Relaxed structures: P4/nmm BiOCl(001) on Fm-3m NaCl(100)

5 cells of BiOCl(001) on 5 of NaCl(100), with [1-20] along [01-3]; the film is strained by +0.8% and +0.8% in the plane and −0.9% along its normal. The learned potential PET-MAD placed the film on the substrate, for up to three pairs of terminations. DFT then relaxed up to 6 Å on each side of the interface, with the rest of the substrate held and the rest of the film rigid, and the same atoms of each slab alone.

The interface (30 Bi, 65 Cl, 35 Na and 30 O atoms), relaxed in r2SCAN+rVV10:
160
Lattice="3.9255 7.8509 0 -7.8509 3.9255 0 0 0 53.76" pbc="T T F"
Cl -1.96 1.96 7.084
Cl -5.885 5.886 7.084
Cl -1.96 5.886 7.084
Cl 1.966 5.886 7.084
Cl -1.96 9.811 7.084
Na -7.848 3.925 7.19
Na -3.922 3.925 7.19
Na 0.003 3.924 7.19
Na -3.922 7.85 7.19
Na 0.003 7.85 7.19
Na -1.952 1.968 9.897
Cl -7.848 3.925 9.929
Cl -3.923 3.925 9.929
Cl 0.002 3.925 9.929
Na -5.877 5.893 9.897
Na -1.952 5.893 9.897
Na 1.974 5.893 9.897
Cl -3.923 7.85 9.929
Cl 0.003 7.85 9.929
Na -1.952 9.819 9.897
Na 0 0 12.696
Cl -1.963 1.963 12.696
Na -3.926 3.925 12.696
Na 0 3.925 12.696
Cl -5.888 5.888 12.696
Cl -1.963 5.888 12.696
Cl 1.963 5.888 12.696
Na -3.925 7.851 12.696
Na 0 7.851 12.696
Cl -1.963 9.814 12.696
Cl 0 0 15.471
Na -1.963 1.963 15.471
Cl -3.926 3.925 15.471
Cl 0 3.925 15.471
Na -5.888 5.888 15.471
Na -1.963 5.888 15.471
Na 1.963 5.888 15.471
Cl -3.925 7.851 15.471
Cl 0 7.851 15.471
Na -1.963 9.814 15.471
Na 0 0 18.247
Cl -1.963 1.963 18.247
Na -3.926 3.925 18.247
Na 0 3.925 18.247
Cl -5.888 5.888 18.247
Cl -1.963 5.888 18.247
Cl 1.963 5.888 18.247
Na -3.925 7.851 18.247
Na 0 7.851 18.247
Cl -1.963 9.814 18.247
Cl -0.001 0 21.027
Cl -3.936 3.914 21.02
Cl 0.01 3.914 21.02
Na -1.963 5.889 21.006
Cl -3.936 7.862 21.02
Cl 0.013 7.861 21.02
Na -1.962 1.974 21.054
Na -5.876 5.887 21.051
Na 1.952 5.888 21.053
Na -1.963 9.802 21.051
Na 0 0 23.746
Cl -1.964 5.891 23.705
Na -3.936 3.918 23.789
Na 0.006 3.914 23.785
Na -3.932 7.862 23.79
Na 0.012 7.856 23.786
Cl -1.953 1.995 23.875
Cl -5.856 5.875 23.863
Cl 1.932 5.896 23.874
Cl -1.973 9.783 23.862
Cl 0.391 2.755 26.943
Cl -5.003 3.526 26.936
Cl 1.162 8.16 26.939
Cl -4.243 8.92 26.933
Cl -1.918 5.835 27.035
Bi -2.316 3.096 28.292
Bi 0.821 5.446 28.293
Bi -4.666 6.232 28.293
Bi -1.528 8.583 28.294
Bi -3.885 11.728 28.316
O -1.136 1.511 29.525
O -0.745 4.264 29.541
O -3.497 4.663 29.542
O -6.25 5.053 29.525
O 2.406 6.624 29.525
O -0.347 7.017 29.54
O -3.098 7.415 29.54
O -5.847 7.802 29.537
O 0.04 9.764 29.538
O -2.708 10.167 29.525
Bi 0.434 2.702 30.774
Bi -5.059 3.483 30.774
Bi -1.922 5.839 30.773
Bi 1.216 8.195 30.774
Bi -4.278 8.976 30.774
Cl -2.314 3.091 32.089
Cl 0.826 5.447 32.089
Cl -4.669 6.232 32.089
Cl -1.529 8.587 32.089
Cl -3.884 11.727 32.089
Cl 0.434 2.7 34.248
Cl -5.062 3.485 34.248
Cl -1.922 5.84 34.248
Cl 1.219 8.196 34.248
Cl -4.277 8.981 34.248
Bi -2.316 3.092 35.567
Bi 0.825 5.448 35.567
Bi -4.671 6.233 35.567
Bi -1.531 8.588 35.567
Bi -3.886 11.728 35.567
O -1.137 1.522 36.813
O -0.745 4.27 36.813
O -3.492 4.662 36.813
O -6.24 5.055 36.813
O 2.396 6.625 36.813
O -0.352 7.017 36.813
O -3.1 7.41 36.813
O -5.847 7.802 36.813
O 0.04 9.765 36.813
O -2.707 10.158 36.813
Bi 0.437 2.701 38.059
Bi -5.059 3.486 38.059
Bi -1.919 5.841 38.059
Bi 1.222 8.196 38.059
Bi -4.274 8.982 38.059
Cl -2.314 3.091 39.377
Cl 0.826 5.447 39.377
Cl -4.669 6.232 39.377
Cl -1.529 8.587 39.377
Cl -3.884 11.727 39.377
Cl 0.434 2.7 41.535
Cl -5.062 3.485 41.535
Cl -1.922 5.84 41.535
Cl 1.219 8.196 41.535
Cl -4.277 8.981 41.535
Bi -2.321 3.097 42.859
Bi 0.819 5.452 42.859
Bi -4.676 6.237 42.859
Bi -1.536 8.592 42.859
Bi -3.891 11.733 42.859
O -1.14 1.525 44.096
O -0.749 4.272 44.095
O -3.495 4.665 44.096
O -6.244 5.057 44.095
O 2.392 6.627 44.095
O -0.355 7.02 44.096
O -3.104 7.412 44.095
O -5.85 7.805 44.096
O 0.036 9.767 44.095
O -2.71 10.161 44.096
Bi 0.43 2.701 45.336
Bi -5.066 3.486 45.336
Bi -1.925 5.841 45.336
Bi 1.215 8.197 45.336
Bi -4.281 8.982 45.336
Cl -2.316 3.093 46.695
Cl 0.825 5.449 46.695
Cl -4.671 6.234 46.695
Cl -1.531 8.589 46.695
Cl -3.886 11.729 46.695

The strained slab of P4/nmm BiOCl(001) alone (30 Bi, 30 Cl and 30 O atoms), relaxed in r2SCAN+rVV10:
90
Lattice="3.9255 7.8509 0 -7.8509 3.9255 0 0 0 33.6" pbc="T T F"
Cl 0.435 2.697 6.916
Cl -5.06 3.482 6.916
Cl -1.92 5.837 6.916
Cl 1.221 8.192 6.916
Cl -4.275 8.977 6.916
Bi -2.314 3.089 8.276
Bi 0.827 5.445 8.276
Bi -4.669 6.23 8.276
Bi -1.529 8.585 8.276
Bi -3.884 11.725 8.276
O -1.137 1.519 9.517
O -0.744 4.267 9.516
O -3.492 4.659 9.517
O -6.239 5.052 9.516
O 2.397 6.622 9.516
O -0.352 7.015 9.517
O -3.099 7.407 9.516
O -5.847 7.8 9.517
O 0.042 9.763 9.516
O -2.707 10.155 9.517
Bi 0.432 2.699 10.753
Bi -5.064 3.484 10.753
Bi -1.923 5.84 10.753
Bi 1.217 8.195 10.753
Bi -4.279 8.98 10.753
Cl -2.31 3.087 12.078
Cl 0.83 5.443 12.078
Cl -4.665 6.228 12.078
Cl -1.525 8.583 12.078
Cl -3.88 11.723 12.078
Cl 0.438 2.696 14.236
Cl -5.058 3.481 14.236
Cl -1.917 5.837 14.236
Cl 1.223 8.192 14.236
Cl -4.273 8.977 14.236
Bi -2.312 3.088 15.556
Bi 0.829 5.444 15.556
Bi -4.667 6.229 15.556
Bi -1.527 8.584 15.556
Bi -3.882 11.725 15.556
O -1.133 1.518 16.802
O -0.741 4.266 16.802
O -3.488 4.658 16.802
O -6.236 5.051 16.802
O 2.4 6.621 16.802
O -0.348 7.013 16.802
O -3.096 7.406 16.802
O -5.843 7.799 16.802
O 0.045 9.761 16.802
O -2.703 10.154 16.802
Bi 0.441 2.697 18.047
Bi -5.055 3.482 18.047
Bi -1.915 5.837 18.047
Bi 1.226 8.193 18.047
Bi -4.27 8.978 18.047
Cl -2.31 3.087 19.365
Cl 0.83 5.443 19.365
Cl -4.665 6.228 19.365
Cl -1.525 8.583 19.365
Cl -3.88 11.723 19.365
Cl 0.438 2.696 21.524
Cl -5.058 3.481 21.524
Cl -1.917 5.837 21.524
Cl 1.223 8.192 21.524
Cl -4.273 8.977 21.524
Bi -2.317 3.093 22.847
Bi 0.823 5.448 22.847
Bi -4.672 6.233 22.847
Bi -1.532 8.589 22.847
Bi -3.887 11.729 22.847
O -1.136 1.521 24.084
O -0.745 4.268 24.084
O -3.491 4.661 24.084
O -6.24 5.053 24.084
O 2.396 6.623 24.084
O -0.35 7.016 24.084
O -3.1 7.408 24.084
O -5.846 7.802 24.084
O 0.04 9.764 24.084
O -2.706 10.157 24.084
Bi 0.434 2.697 25.324
Bi -5.062 3.482 25.324
Bi -1.921 5.837 25.324
Bi 1.219 8.193 25.324
Bi -4.277 8.978 25.324
Cl -2.312 3.09 26.684
Cl 0.829 5.445 26.684
Cl -4.667 6.23 26.684
Cl -1.526 8.585 26.684
Cl -3.882 11.726 26.684
